Relaxed surfaces of Hf3Re2In (P4/mmm)

Miller indices refer to the conventional cell with roughly a = 3.4 Å, c = 10.2 Å. A slab's termination, or an adsorbate's site, needn't be the most stable one. Unless it was free, the lattice is the bulk crystal's, which may come from another functional.

A (001) slab (6 Hf, 2 In and 4 Re atoms), relaxed in r2SCAN with the first 6 atoms held:
12
Lattice="3.3502 0 0 0 3.3502 0 0 0 33.2441" pbc="T T F"
Hf 0 0 12.544
Re 1.675 1.675 14.216
Hf 0 0 15.655
In 1.675 1.675 17.589
Hf 0 0 19.522
Re 1.675 1.675 20.962
In 1.675 1.675 7.513
Hf 0 0 9.409
Re 1.675 1.675 10.882
Hf 0 0 22.63
Re 1.675 1.675 24.335
Hf 0 0 25.731
